Relaxed structures: GaSb/Al0.4375Ga0.5625As0.25Sb0.75 on AlAs0.25Sb0.75(001)

Each layer is strained to the substrate's lattice, and an alloy is one quasirandom cell.

A superlattice of the two layers (Al12As5Ga36Sb43), relaxed in r2SCAN:
96
Lattice="8.5418 0 0 0 8.5418 0 0 0 36.4817" pbc="T T T"
Ga 0.022 4.289 0.768
Ga 4.243 4.276 0.8
Ga 8.535 8.524 0.82
Ga 4.275 8.539 0.852
Sb 6.412 4.28 2.305
Sb 2.124 4.28 2.35
Sb 2.126 8.533 2.359
Sb 6.413 8.534 2.369
Ga 2.126 2.137 3.881
Ga 6.411 2.153 3.869
Ga 2.13 6.406 3.897
Ga 6.407 6.39 3.883
Sb 4.271 2.14 5.407
Sb 8.537 2.14 5.421
Sb 4.272 6.402 5.421
Sb 8.537 6.402 5.427
Ga 4.272 0.003 6.95
Ga 8.538 0.002 6.956
Ga 4.269 4.267 6.954
Ga 8.541 4.27 6.961
Sb 2.136 0.002 8.494
Sb 6.404 0.002 8.494
Sb 2.136 4.27 8.492
Sb 6.404 4.27 8.492
Ga 2.134 2.14 10.033
Ga 6.406 2.137 10.03
Ga 2.136 6.402 10.031
Ga 6.404 6.405 10.028
Sb 4.273 2.143 11.568
Sb 8.538 2.143 11.57
Sb 4.273 6.401 11.57
Sb 8.538 6.399 11.568
Ga 0.002 0 13.093
Ga 4.269 0.003 13.093
Ga 4.283 4.27 13.12
Ga 8.53 4.271 13.124
Sb 2.136 0.004 14.628
Sb 6.406 0.004 14.622
Sb 2.139 4.269 14.641
Sb 6.404 4.27 14.688
Ga 2.137 2.132 16.175
Ga 6.405 2.102 16.203
Ga 2.139 6.412 16.161
Ga 6.403 6.443 16.192
Sb 0.013 2.109 17.728
Sb 4.259 2.11 17.738
Sb 0.014 6.437 17.709
Sb 4.258 6.434 17.719
Al 4.284 4.283 19.244
Al 8.53 4.282 19.223
Al 0.103 8.533 19.325
Ga 4.192 8.531 19.319
As 2.143 8.527 20.748
Sb 2.129 4.28 20.753
Sb 6.415 4.285 20.814
Sb 6.408 8.533 20.797
Al 2.141 2.022 22.171
Ga 2.127 6.501 22.206
Al 6.409 2.129 22.354
Ga 6.419 6.421 22.367
Sb 0.071 2.118 23.812
Sb 4.21 2.12 23.81
Sb 4.216 6.423 23.806
Sb 0.06 6.427 23.853
Ga 4.154 4.274 25.332
Ga 0.11 0.025 25.391
Al 0.14 4.248 25.386
Ga 4.164 8.54 25.354
As 2.158 0.017 26.801
Sb 6.387 0.019 26.787
As 2.169 4.254 26.809
Sb 6.382 4.25 26.798
Ga 2.151 6.414 28.107
Al 2.23 2.13 28.18
Ga 6.398 6.425 28.28
Ga 6.295 2.114 28.364
Sb 0.041 2.118 29.713
As 4.202 2.105 29.719
Sb 0.057 6.429 29.71
Sb 4.219 6.42 29.726
Al 4.231 4.152 31.125
Ga 4.158 0.083 31.208
Al 0.025 4.273 31.22
Al 0.131 0.005 31.3
As 2.163 0.016 32.724
Sb 6.383 0.018 32.679
Sb 6.374 4.261 32.69
Sb 2.157 4.256 32.753
Al 2.14 2.018 34.193
Ga 6.369 6.42 34.208
Ga 2.166 6.51 34.164
Al 6.399 2.133 34.259
Sb 0.006 6.433 35.699
Sb 0.016 2.11 35.767
Sb 4.251 2.112 35.783
Sb 4.256 6.433 35.764
